Relaxed structures from a DFT study of OH adsorbed on bare Pd(111)

They can include metastable forms and reference structures, such as a clean host or a free molecule. Learned potentials proposed many of the starting structures, and made any amorphous part.

A slab (HOPd64), relaxed in r2SCAN+rVV10 with the first 32 atoms held:
66
Lattice="11.0037 0 0 -5.5019 9.5295 0 0 0 24" pbc="T T F"
Pd 0 1.589 5
Pd 2.751 1.589 5
Pd 5.503 1.589 5
Pd 8.254 1.589 5
Pd -1.375 3.971 5
Pd 1.375 3.971 5
Pd 4.127 3.971 5
Pd 6.878 3.971 5
Pd -2.751 6.354 5
Pd 0 6.354 5
Pd 2.751 6.354 5
Pd 5.503 6.354 5
Pd -4.127 8.736 5
Pd -1.375 8.736 5
Pd 1.375 8.736 5
Pd 4.127 8.736 5
Pd 1.375 0.794 7.246
Pd 4.127 0.794 7.246
Pd 6.878 0.794 7.246
Pd 9.629 0.794 7.246
Pd 0 3.177 7.246
Pd 2.751 3.177 7.246
Pd 5.503 3.177 7.246
Pd 8.254 3.177 7.246
Pd -1.375 5.559 7.246
Pd 1.375 5.559 7.246
Pd 4.127 5.559 7.246
Pd 6.878 5.559 7.246
Pd -2.751 7.942 7.246
Pd 0 7.942 7.246
Pd 2.751 7.942 7.246
Pd 5.503 7.942 7.246
Pd 0.002 0.015 9.513
Pd 5.503 0 9.477
Pd -1.373 2.38 9.475
Pd 1.376 2.382 9.477
Pd 4.128 2.384 9.476
Pd 6.877 2.384 9.477
Pd -2.733 4.754 9.516
Pd 0.003 4.763 9.475
Pd 2.739 4.755 9.512
Pd 5.505 4.765 9.474
Pd -4.125 7.145 9.474
Pd -1.377 7.146 9.477
Pd 1.38 7.146 9.474
Pd 4.131 7.145 9.473
Pd -2.751 9.527 9.477
Pd 2.754 9.526 9.475
Pd 0.003 1.479 11.742
Pd 2.778 1.571 11.723
Pd 5.507 1.579 11.738
Pd 8.237 1.566 11.718
Pd -1.454 4.014 11.734
Pd 1.47 4.02 11.743
Pd 4.168 3.968 11.742
Pd 6.852 3.969 11.747
Pd 5.512 6.346 11.742
Pd -2.763 6.374 11.747
Pd 0.01 6.376 11.718
Pd 2.781 6.374 11.735
Pd -4.104 8.698 11.743
Pd -1.367 8.733 11.738
Pd 1.378 8.732 11.734
Pd 4.123 8.697 11.737
O 0.003 3.173 13.053
H -0.01 3.187 14.015

A slab (HOPd64), relaxed in r2SCAN+rVV10 with the first 32 atoms held:
66
Lattice="11.0037 0 0 -5.5019 9.5295 0 0 0 24" pbc="T T F"
Pd 0 1.589 5
Pd 2.751 1.589 5
Pd 5.503 1.589 5
Pd 8.254 1.589 5
Pd -1.375 3.971 5
Pd 1.375 3.971 5
Pd 4.127 3.971 5
Pd 6.878 3.971 5
Pd -2.751 6.354 5
Pd 0 6.354 5
Pd 2.751 6.354 5
Pd 5.503 6.354 5
Pd -4.127 8.736 5
Pd -1.375 8.736 5
Pd 1.375 8.736 5
Pd 4.127 8.736 5
Pd 1.375 0.794 7.246
Pd 4.127 0.794 7.246
Pd 6.878 0.794 7.246
Pd 9.629 0.794 7.246
Pd 0 3.177 7.246
Pd 2.751 3.177 7.246
Pd 5.503 3.177 7.246
Pd 8.254 3.177 7.246
Pd -1.375 5.559 7.246
Pd 1.375 5.559 7.246
Pd 4.127 5.559 7.246
Pd 6.878 5.559 7.246
Pd -2.751 7.942 7.246
Pd 0 7.942 7.246
Pd 2.751 7.942 7.246
Pd 5.503 7.942 7.246
Pd 0.003 -0.001 9.474
Pd 8.254 0 9.462
Pd -1.373 2.382 9.473
Pd 1.374 2.381 9.481
Pd 4.119 2.379 9.479
Pd 6.872 2.378 9.474
Pd -0.002 4.789 9.531
Pd 2.746 4.759 9.48
Pd 5.496 4.761 9.476
Pd 8.249 4.756 9.473
Pd -1.379 7.144 9.474
Pd 1.373 7.141 9.481
Pd 4.12 7.144 9.475
Pd 6.868 7.147 9.476
Pd -2.729 9.515 9.531
Pd -0.004 9.527 9.48
Pd -0.01 1.572 11.741
Pd 5.491 1.586 11.73
Pd 8.247 1.575 11.726
Pd -1.4 3.92 11.741
Pd 1.371 3.942 11.748
Pd 6.856 3.948 11.733
Pd 4.111 3.957 11.738
Pd -2.808 6.31 11.708
Pd 2.746 6.334 11.737
Pd 5.477 6.333 11.735
Pd -4.175 8.725 11.748
Pd 4.12 8.721 11.729
Pd 1.415 8.752 11.69
Pd 2.729 1.588 11.75
Pd -0.03 6.291 11.778
Pd -1.438 8.734 11.775
O -0.653 7.558 13.322
H 0.092 7.989 13.765

A slab (HOPd64), relaxed in rev-vdW-DF2 with the first 32 atoms held:
66
Lattice="11.0752 0 0 -5.5376 9.5914 0 0 0 24.156" pbc="T T F"
Pd 0 1.599 5.033
Pd 2.769 1.599 5.033
Pd 5.539 1.599 5.033
Pd 8.308 1.599 5.033
Pd -1.384 3.997 5.033
Pd 1.384 3.997 5.033
Pd 4.154 3.997 5.033
Pd 6.923 3.997 5.033
Pd -2.769 6.395 5.033
Pd 0 6.395 5.033
Pd 2.769 6.395 5.033
Pd 5.539 6.395 5.033
Pd -4.154 8.793 5.033
Pd -1.384 8.793 5.033
Pd 1.384 8.793 5.033
Pd 4.154 8.793 5.033
Pd 1.384 0.799 7.293
Pd 4.154 0.799 7.293
Pd 6.923 0.799 7.293
Pd 9.692 0.799 7.293
Pd 0 3.198 7.293
Pd 2.769 3.198 7.293
Pd 5.539 3.198 7.293
Pd 8.308 3.198 7.293
Pd -1.384 5.595 7.293
Pd 1.384 5.595 7.293
Pd 4.154 5.595 7.293
Pd 6.923 5.595 7.293
Pd -2.769 7.994 7.293
Pd 0 7.994 7.293
Pd 2.769 7.994 7.293
Pd 5.539 7.994 7.293
Pd 2.769 0 9.536
Pd 8.305 0.003 9.533
Pd 1.38 2.399 9.535
Pd 4.154 2.4 9.532
Pd 6.922 2.398 9.533
Pd 9.688 2.398 9.533
Pd -0.003 4.796 9.535
Pd 2.766 4.798 9.536
Pd 5.537 4.795 9.532
Pd -4.153 7.195 9.536
Pd -1.388 7.196 9.538
Pd 1.383 7.197 9.534
Pd 4.151 7.198 9.535
Pd -2.77 4.813 9.569
Pd -5.525 9.584 9.572
Pd -0.015 9.585 9.569
Pd -0.015 1.621 11.811
Pd 2.774 1.628 11.784
Pd 5.559 1.621 11.802
Pd 8.31 1.597 11.807
Pd -1.369 3.968 11.808
Pd 1.387 3.998 11.804
Pd 4.151 3.998 11.8
Pd 6.914 3.967 11.802
Pd -2.772 6.296 11.82
Pd 0.023 6.381 11.787
Pd 2.769 6.392 11.804
Pd 5.515 6.375 11.784
Pd -4.23 8.837 11.809
Pd -1.301 8.844 11.82
Pd 1.417 8.794 11.808
Pd 4.127 8.794 11.811
O -2.767 7.992 13.151
H -2.774 7.996 14.125

A slab (HOPd64), relaxed in vdW-DF2 with the first 32 atoms held:
66
Lattice="11.5682 0 0 -5.7841 10.0183 0 0 0 25.2312" pbc="T T F"
Pd 0 1.671 5.256
Pd 2.892 1.671 5.256
Pd 5.785 1.671 5.256
Pd 8.677 1.671 5.256
Pd -1.446 4.175 5.256
Pd 1.445 4.175 5.256
Pd 4.339 4.175 5.256
Pd 7.231 4.175 5.256
Pd -2.892 6.68 5.256
Pd 0 6.68 5.256
Pd 2.892 6.68 5.256
Pd 5.785 6.68 5.256
Pd -4.339 9.184 5.256
Pd -1.446 9.184 5.256
Pd 1.445 9.184 5.256
Pd 4.339 9.184 5.256
Pd 1.445 0.835 7.618
Pd 4.339 0.835 7.618
Pd 7.231 0.835 7.618
Pd 10.123 0.835 7.618
Pd 0 3.34 7.618
Pd 2.892 3.34 7.618
Pd 5.785 3.34 7.618
Pd 8.677 3.34 7.618
Pd -1.446 5.844 7.618
Pd 1.445 5.844 7.618
Pd 4.339 5.844 7.618
Pd 7.231 5.844 7.618
Pd -2.892 8.349 7.618
Pd 0 8.349 7.618
Pd 2.892 8.349 7.618
Pd 5.785 8.349 7.618
Pd 8.678 0 9.953
Pd -1.445 2.503 9.953
Pd 1.443 2.504 9.957
Pd 4.34 2.504 9.955
Pd 7.232 2.503 9.951
Pd -2.891 5.023 9.996
Pd -0.003 5.011 9.957
Pd 2.891 5.01 9.956
Pd 5.786 5.008 9.955
Pd -4.333 7.515 9.964
Pd -1.453 7.519 9.969
Pd 1.443 7.517 9.956
Pd 4.338 7.517 9.957
Pd -5.769 10.01 10.001
Pd -2.89 10.014 9.964
Pd -0.011 10.012 9.996
Pd -0.018 1.701 12.343
Pd 2.9 1.705 12.307
Pd 5.82 1.701 12.328
Pd 8.686 1.664 12.334
Pd -1.421 4.131 12.335
Pd 7.222 4.128 12.328
Pd 1.453 4.177 12.329
Pd 4.337 4.175 12.325
Pd 0.028 6.663 12.314
Pd 2.894 6.672 12.329
Pd 5.758 6.654 12.307
Pd 1.496 9.184 12.335
Pd 4.303 9.184 12.343
Pd -4.459 9.254 12.345
Pd -2.894 6.521 12.358
Pd -1.309 9.265 12.358
O -2.894 8.35 13.618
H -2.917 8.363 14.589

A slab (HOPd64), relaxed in RPBE with the first 32 atoms held:
66
Lattice="11.2557 0 0 -5.6278 9.7477 0 0 0 24.5496" pbc="T T F"
Pd 0 1.625 5.114
Pd 2.814 1.625 5.114
Pd 5.629 1.625 5.114
Pd 8.443 1.625 5.114
Pd -1.406 4.062 5.114
Pd 1.407 4.062 5.114
Pd 4.221 4.062 5.114
Pd 7.036 4.062 5.114
Pd -2.814 6.5 5.114
Pd 0 6.5 5.114
Pd 2.814 6.5 5.114
Pd 5.629 6.5 5.114
Pd -4.221 8.936 5.114
Pd -1.407 8.936 5.114
Pd 1.407 8.936 5.114
Pd 4.221 8.936 5.114
Pd 1.407 0.812 7.412
Pd 4.221 0.812 7.412
Pd 7.035 0.812 7.412
Pd 9.85 0.812 7.412
Pd 0 3.25 7.412
Pd 2.814 3.25 7.412
Pd 5.629 3.25 7.412
Pd 8.443 3.25 7.412
Pd -1.407 5.686 7.412
Pd 1.406 5.686 7.412
Pd 4.221 5.686 7.412
Pd 7.035 5.686 7.412
Pd -2.814 8.124 7.412
Pd 0 8.124 7.412
Pd 2.814 8.124 7.412
Pd 5.629 8.124 7.412
Pd 2.813 0.001 9.69
Pd 8.44 0.003 9.686
Pd 1.401 2.439 9.688
Pd 4.221 2.44 9.685
Pd 7.034 2.438 9.685
Pd 9.846 2.438 9.686
Pd -2.816 4.894 9.727
Pd -0.004 4.875 9.689
Pd 2.81 4.876 9.689
Pd 5.626 4.873 9.685
Pd -4.221 7.312 9.69
Pd -1.412 7.314 9.692
Pd 1.404 7.315 9.688
Pd 4.217 7.316 9.688
Pd -5.612 9.739 9.731
Pd -0.019 9.74 9.727
Pd 8.442 1.625 11.998
Pd -0.02 1.651 12.002
Pd 2.815 1.661 11.973
Pd 5.648 1.651 11.992
Pd -1.395 4.033 11.999
Pd 7.022 4.032 11.992
Pd 1.406 4.066 11.995
Pd 4.214 4.066 11.992
Pd -2.821 6.396 12.015
Pd 0.022 6.486 11.977
Pd 2.81 6.498 11.995
Pd 5.597 6.479 11.973
Pd 1.439 8.941 11.999
Pd 4.189 8.94 12.002
Pd -4.306 8.985 12.005
Pd -1.322 8.994 12.015
O -2.818 8.126 13.369
H -2.831 8.133 14.339
